Relaxed point defects in ZnCN2 (I-42d)

Each is one defect in a periodic cell, named by the atoms that it adds and removes. Nearby atoms may have rearranged, and its site needn't be the most stable one. Unless it was free, the lattice is the bulk crystal's, which may come from another functional.

One N vacancy (C16N31Zn16, atomic moments summing to 0.7 μB), loosely relaxed in r2SCAN:
63
Lattice="8.7859 0 -5.4113 0 -8.7859 -5.4113 0 8.7859 -5.4113" pbc="T T T"
C 6.672 -0.671 -14.27
N 8.183 2.744 -13.929
N 6.116 -0.664 -13.173
C 8.154 2.216 -12.823
N 8.059 1.697 -11.714
C 6.656 -3.771 -11.469
Zn 6.561 0.355 -11.536
C 6.504 4.924 -11.476
Zn 2.961 0.106 -11.39
N 3.871 -1.63 -11.24
N 4.833 1.529 -11.223
N 7.199 -3.711 -10.373
N 7.061 4.945 -10.386
Zn 8.453 6.478 -10.392
C 3.806 -2.182 -10.14
C 4.914 2.109 -10.125
N 7.206 8.06 -9.962
Zn 8.474 -2.121 -9.947
N 7.062 -0.602 -9.894
N 1.812 0.733 -9.935
N 5.082 -5.978 -9.062
N 3.712 -2.724 -9.05
N 5.025 2.659 -9.045
N 3.714 6.071 -8.989
Zn 6.65 -4.728 -8.789
C 6.516 -0.583 -8.798
C 2.25 0.651 -8.784
Zn 6.591 3.962 -8.754
Zn 2.122 -3.962 -8.738
N 0.569 -2.684 -8.61
Zn 2.064 4.932 -8.562
N 8.139 2.701 -8.501
N 5.977 -0.625 -7.693
N 2.7 0.639 -7.647
Zn 4.023 -6.359 -7.471
C 0.515 -2.169 -7.49
Zn 4.849 6.553 -7.455
Zn 4.754 -2.214 -7.418
Zn 4.01 2.193 -7.38
C 8.195 2.182 -7.391
N 5.967 -3.815 -7.168
N 6.1 5.006 -7.156
N 2.721 -4.894 -7.083
N 2.776 3.743 -7.089
N 0.533 -1.664 -6.368
N 8.186 1.658 -6.282
Zn 2.128 -0.453 -6.091
Zn 6.625 0.36 -6.099
C 2.19 -4.867 -5.97
C 2.231 3.741 -5.99
N 3.692 -1.712 -5.818
N 5.078 1.648 -5.81
N 1.653 -4.895 -4.869
N 1.672 3.698 -4.896
Zn 0.449 -6.537 -4.714
C 3.736 -2.214 -4.697
Zn 0.353 2.16 -4.706
C 5.051 2.223 -4.727
N 1.604 0.573 -4.473
C 2.221 0.641 -3.415
C 0.548 -2.565 -2.607
N 2.838 0.786 -2.371
N 0.167 -2.19 -1.504

One N vacancy (C16N31Zn16, charge +1), relaxed in HSE06:
63
Lattice="8.7859 0 -5.4113 0 -8.7859 -5.4113 0 8.7859 -5.4113" pbc="T T T"
C 6.652 -0.658 -14.205
N 8.197 2.77 -13.927
N 6.123 -0.69 -13.103
C 8.153 2.243 -12.827
N 8.044 1.729 -11.724
C 6.589 -3.814 -11.48
Zn 6.502 0.46 -11.535
C 6.51 4.956 -11.463
Zn 2.888 0.078 -11.404
N 3.841 -1.626 -11.236
N 4.786 1.539 -11.229
Zn 8.179 -2.024 -10.468
N 7.156 -3.698 -10.394
N 7.01 4.979 -10.352
Zn 8.341 6.498 -10.222
C 3.812 -2.174 -10.14
C 4.87 2.109 -10.133
N 7.076 -0.542 -9.887
N 1.778 0.725 -9.927
N 7.173 8.099 -9.898
N 5.067 -5.969 -9.067
N 3.751 -2.715 -9.053
N 4.987 2.644 -9.055
N 3.725 6.076 -9.014
Zn 6.644 -4.739 -8.779
Zn 2.198 -4 -8.792
C 6.571 -0.574 -8.771
C 2.242 0.645 -8.794
Zn 6.555 3.915 -8.771
Zn 2.156 4.863 -8.66
N 0.655 -2.694 -8.639
N 8.128 2.695 -8.504
N 6.065 -0.64 -7.668
N 2.723 0.627 -7.677
Zn 3.989 -6.382 -7.488
C 0.616 -2.162 -7.548
Zn 4.775 -2.211 -7.416
Zn 4.006 2.177 -7.38
C 8.184 2.182 -7.398
Zn 4.813 6.552 -7.45
N 6.021 -3.78 -7.17
N 2.709 -4.899 -7.097
N 2.756 3.725 -7.129
N 6.026 4.935 -7.145
N 0.368 6.49 -6.636
N 0.645 -1.628 -6.445
N 8.176 1.668 -6.29
Zn 2.213 -0.398 -6.079
Zn 6.619 0.39 -6.055
C 2.172 -4.857 -5.999
C 2.221 3.728 -6.03
N 3.745 -1.679 -5.815
N 5.055 1.643 -5.795
N 1.622 -4.876 -4.907
N 1.678 3.687 -4.937
Zn 0.439 -6.543 -4.715
C 3.765 -2.197 -4.711
Zn 0.347 2.163 -4.712
C 5.035 2.227 -4.724
N 1.58 0.56 -4.475
C 2.191 0.629 -3.418
N 2.8 0.767 -2.376
C 0.819 -2.73 -2.203

One N vacancy (C16N31Zn16, atomic moments summing to 0.6 μB), relaxed in HSE06:
63
Lattice="8.7859 0 -5.4113 0 -8.7859 -5.4113 0 8.7859 -5.4113" pbc="T T T"
C 6.673 -0.668 -14.273
N 8.187 2.735 -13.925
N 6.122 -0.661 -13.181
C 8.156 2.213 -12.823
N 8.061 1.699 -11.718
C 6.664 -3.766 -11.465
Zn 6.557 0.361 -11.544
C 6.517 4.933 -11.479
Zn 2.941 0.087 -11.4
N 3.859 -1.631 -11.238
N 4.828 1.527 -11.218
N 7.201 -3.704 -10.372
N 7.068 4.956 -10.393
Zn 8.451 6.49 -10.385
C 3.8 -2.179 -10.141
C 4.912 2.104 -10.126
Zn 8.471 -2.109 -9.951
N 7.203 8.066 -9.96
N 7.053 -0.601 -9.894
N 1.807 0.723 -9.926
N 5.079 -5.984 -9.067
N 3.71 -2.712 -9.053
N 5.024 2.652 -9.051
N 3.723 6.074 -8.996
Zn 6.652 -4.735 -8.789
C 6.514 -0.584 -8.801
C 2.241 0.647 -8.78
Zn 6.602 3.964 -8.758
Zn 2.124 -3.958 -8.737
N 0.578 -2.667 -8.607
Zn 2.071 4.932 -8.561
N 8.142 2.692 -8.499
N 5.979 -0.625 -7.701
N 2.687 0.639 -7.648
Zn 4.016 -6.361 -7.471
C 0.523 -2.165 -7.488
Zn 4.858 6.553 -7.454
Zn 4.755 -2.218 -7.411
Zn 4.004 2.19 -7.382
C 8.196 2.178 -7.394
N 5.977 -3.813 -7.165
N 2.714 -4.897 -7.078
N 2.769 3.744 -7.081
N 6.112 5.003 -7.148
N 0.542 -1.67 -6.369
N 8.186 1.661 -6.288
Zn 2.134 -0.452 -6.086
Zn 6.622 0.358 -6.105
C 2.189 -4.869 -5.968
C 2.226 3.745 -5.987
N 3.692 -1.712 -5.812
N 5.074 1.648 -5.806
N 1.658 -4.9 -4.871
N 1.671 3.701 -4.898
Zn 0.45 -6.544 -4.711
C 3.739 -2.214 -4.698
Zn 0.356 2.159 -4.708
C 5.049 2.22 -4.729
N 1.603 0.57 -4.468
C 2.214 0.64 -3.412
C 0.543 -2.561 -2.608
N 2.823 0.783 -2.37
N 0.178 -2.193 -1.503

One N vacancy (C16N31Zn16, charge -1), loosely relaxed in HSE06:
63
Lattice="8.7859 0 -5.4113 0 -8.7859 -5.4113 0 8.7859 -5.4113" pbc="T T T"
C 6.58 -0.587 -14.208
N 8.131 2.676 -13.968
N 6.088 -0.619 -13.095
C 8.182 2.183 -12.852
N 8.171 1.685 -11.737
C 6.62 -3.761 -11.452
Zn 2.228 -0.404 -11.521
C 6.513 4.953 -11.464
Zn 6.706 0.308 -11.444
N 3.781 -1.655 -11.244
N 5.094 1.6 -11.236
N 7.132 -3.737 -10.354
N 7.016 5.016 -10.354
C 3.8 -2.19 -10.145
C 5.044 2.155 -10.147
Zn 8.29 6.543 -10.079
Zn 8.782 -2.293 -9.991
N 7.285 -0.713 -9.852
N 1.641 0.57 -9.899
N 7.074 8.158 -9.918
N 5.05 -6.085 -9.077
N 3.763 -2.723 -9.05
N 5.054 2.705 -9.058
N 3.756 6.143 -9.044
Zn 6.606 -4.787 -8.783
Zn 2.196 -4.015 -8.793
C 6.697 -0.679 -8.786
C 2.182 0.615 -8.805
Zn 6.583 3.982 -8.734
N 0.625 -2.759 -8.554
N 8.181 2.728 -8.54
N 6.107 -0.697 -7.711
N 2.707 0.72 -7.708
C 0.58 -2.107 -7.51
Zn 3.888 2.369 -7.5
Zn 4.059 -6.615 -7.437
Zn 4.794 -2.21 -7.431
C 8.192 2.181 -7.448
Zn 4.804 6.566 -7.444
N 2.591 3.927 -7.322
N 2.773 -5.068 -7.219
N 5.999 -3.832 -7.158
N 6.097 5.054 -7.156
C 0.342 6.075 -6.883
N 0.556 -1.476 -6.475
N 8.137 1.641 -6.354
N 0.688 7.077 -6.338
C 2.146 3.891 -6.185
C 2.235 -5.095 -6.11
Zn 2.198 -0.367 -6.11
Zn 6.52 0.412 -6.132
N 3.743 -1.636 -5.858
N 4.99 1.754 -5.917
N 1.732 -5.154 -5.008
N 1.697 3.799 -5.046
C 4.988 2.229 -4.789
Zn 0.444 2.254 -4.75
Zn 0.399 -6.613 -4.745
C 3.798 -2.139 -4.737
N 1.719 0.693 -4.499
Zn 1.793 -3.614 -3.499
C 2.223 0.621 -3.392
N 2.741 0.623 -2.286

One N vacancy (C16N31Zn16, charge -2, atomic moments summing to 0.6 μB), relaxed in HSE06:
63
Lattice="8.7859 0 -5.4113 0 -8.7859 -5.4113 0 8.7859 -5.4113" pbc="T T T"
C 6.598 -0.665 -14.24
N 8.09 2.696 -13.988
N 6.024 -0.633 -13.164
C 8.139 2.23 -12.861
N 8.113 1.749 -11.74
Zn 2.111 -0.511 -11.585
Zn 6.62 0.359 -11.56
C 6.532 -3.761 -11.531
C 6.537 4.93 -11.518
N 5.04 1.63 -11.264
N 3.813 -1.634 -11.226
N 6.995 -3.743 -10.415
N 7.072 4.937 -10.424
Zn 8.657 -2.048 -10.175
Zn 8.42 6.436 -10.197
C 3.798 -2.178 -10.136
C 5.054 2.129 -10.149
N 7.121 -0.619 -9.93
N 1.698 0.624 -9.946
N 7.161 8.037 -9.91
N 3.639 6.186 -9.069
N 4.997 -6.109 -9.037
N 3.731 -2.702 -9.034
N 5.133 2.617 -9.036
C 2.255 0.626 -8.859
Zn 6.551 -4.773 -8.827
C 6.622 -0.627 -8.822
Zn 6.61 3.972 -8.772
Zn 2.191 -4.001 -8.669
N 0.574 -2.817 -8.514
N 8.178 2.701 -8.516
N 2.798 0.67 -7.766
N 6.13 -0.695 -7.702
C 0.487 -2.007 -7.599
Zn 4.713 6.541 -7.473
Zn 3.946 -6.59 -7.41
Zn 4.784 -2.188 -7.439
Zn 4.091 2.183 -7.408
C 8.226 2.167 -7.423
N 6.081 5.09 -7.264
N 5.99 -3.806 -7.196
C 0.848 5.856 -7.13
N 2.759 -5.007 -7.041
N 3.109 3.769 -6.873
N 0.404 -1.226 -6.671
N 8.219 1.628 -6.325
N 0.769 6.811 -6.327
Zn 2.15 -0.356 -6.166
Zn 6.682 0.312 -6.093
C 2.223 -4.982 -5.933
N 3.688 -1.638 -5.901
C 2.445 3.755 -5.875
N 5.127 1.552 -5.788
N 1.733 3.748 -4.856
N 1.685 -4.979 -4.842
C 3.711 -2.124 -4.77
Zn 0.426 2.286 -4.764
Zn 0.45 -6.562 -4.707
C 5.039 2.105 -4.704
N 1.681 0.677 -4.537
Zn 1.537 -3.246 -3.568
C 2.181 0.623 -3.427
N 2.674 0.633 -2.307

One N vacancy (C16N31Zn16, charge -3), relaxed in HSE06:
63
Lattice="8.7859 0 -5.4113 0 -8.7859 -5.4113 0 8.7859 -5.4113" pbc="T T T"
C 6.608 -0.578 -14.244
N 8.136 2.647 -13.974
N 6.043 -0.534 -13.161
C 8.183 2.221 -12.834
N 8.135 1.789 -11.696
Zn 2.049 -0.634 -11.631
C 6.622 -3.838 -11.496
Zn 6.652 0.402 -11.547
C 6.467 4.925 -11.486
N 5.042 1.718 -11.266
N 3.821 -1.676 -11.25
N 7.101 -3.94 -10.399
N 7.074 4.972 -10.433
Zn 8.429 6.52 -10.391
C 3.813 -2.204 -10.153
C 5.061 2.196 -10.145
N 6.958 -0.449 -9.859
N 1.704 0.538 -9.945
N 7.146 8.118 -9.92
Zn 8.687 -2.26 -9.515
N 3.881 6.105 -9.067
N 5.023 -6.087 -9.005
N 3.732 -2.721 -9.047
N 5.15 2.662 -9.02
C 2.251 0.566 -8.85
C 6.456 -0.511 -8.772
Zn 6.645 4.031 -8.762
Zn 6.63 -4.748 -8.717
Zn 2.119 -3.941 -8.708
N 0.538 -2.747 -8.666
Zn 1.972 5.136 -8.58
N 8.222 2.757 -8.5
C 0.447 -1.929 -7.736
N 2.777 0.634 -7.748
N 5.982 -0.658 -7.638
Zn 3.939 -6.561 -7.412
Zn 4.732 -2.189 -7.422
Zn 4.065 2.154 -7.43
C 8.246 2.201 -7.416
Zn 4.863 6.609 -7.441
N 6.159 5.116 -7.219
N 2.67 -5.007 -7.1
N 5.847 -3.867 -7.128
N 2.944 3.755 -7.067
N 0.348 -1.151 -6.822
N 0.6 6.937 -6.587
N 8.214 1.647 -6.329
Zn 2.039 -0.446 -6.111
Zn 6.651 0.356 -6.11
C 2.198 -5.008 -5.962
C 2.371 3.769 -5.998
N 3.61 -1.692 -5.87
N 5.117 1.659 -5.799
N 1.758 3.766 -4.931
N 1.74 -5.057 -4.834
C 3.799 -2.176 -4.753
Zn 0.473 -6.63 -4.704
C 5.041 2.175 -4.695
Zn 0.451 2.279 -4.727
N 1.713 0.711 -4.516
C 2.21 0.63 -3.404
N 2.71 0.618 -2.289
C 0.468 -2.798 -2.111

One Zn vacancy (C16N32Zn15), relaxed in r2SCAN:
63
Lattice="8.7859 0 -5.4113 0 -8.7859 -5.4113 -8.7859 0 -5.4113" pbc="T T T"
C 2.359 -8.293 -14.122
N 2.596 -7.983 -12.931
C -1.117 -6.086 -12.664
Zn 6.571 -8.304 -11.752
N -0.737 -6.743 -11.777
Zn -2.369 -8.442 -11.552
C 2.162 -4.908 -11.489
C -2.31 -3.722 -11.356
N -3.804 -7.108 -11.25
N 5.112 -7.001 -11.293
N 1.567 -4.999 -10.42
N -1.726 -3.719 -10.275
Zn -0.402 -2.144 -10.159
C -3.836 -6.587 -10.143
Zn 0.449 -6.587 -10.143
C 5.085 -6.587 -10.143
N 1.567 -8.175 -9.866
N -6.669 -8.53 -9.846
N 3.715 -2.771 -9.065
N 5.112 -6.174 -8.993
N -3.804 -6.066 -9.035
N -4.838 -2.622 -9.007
C -2.151 -0.509 -8.968
C 2.162 -8.267 -8.797
Zn 2.13 -3.99 -8.798
Zn -6.445 -3.858 -8.754
Zn -2.369 -4.733 -8.733
N -0.737 -6.432 -8.509
Zn 6.571 -4.871 -8.533
N 0.577 -2.704 -8.548
N -2.577 -0.595 -7.821
N 2.78 -8.316 -7.748
C -1.117 -7.089 -7.622
Zn 3.907 -6.64 -7.473
Zn -4.879 -6.534 -7.402
N 2.596 -5.192 -7.355
Zn -3.773 -2.194 -7.437
C 0.545 -2.194 -7.437
Zn 4.654 -2.194 -7.437
N -6.006 -4.859 -7.126
N -2.577 -3.794 -7.053
N 5.937 -3.692 -7.037
N -8.107 -1.699 -6.321
N 0.577 -1.684 -6.326
C 2.359 -4.881 -6.164
Zn -6.445 -0.531 -6.121
Zn 2.13 -0.398 -6.076
C -2.151 -3.88 -5.907
N -4.838 -1.766 -5.868
N 3.715 -1.618 -5.81
N 0.055 -6.986 -5.106
N 2.116 -4.645 -5.029
N -1.706 -3.854 -4.767
C -4.917 -2.28 -4.763
Zn -0.402 -2.244 -4.716
C 3.869 -2.108 -4.7
N 7.08 -0.535 -4.696
N -1.726 -0.669 -4.6
N 0.055 -6.188 -4.357
C -2.31 -0.667 -3.518
N 0.679 -2.689 -3.142
N -2.849 -0.697 -2.426
C 0.631 -2.194 -2.026
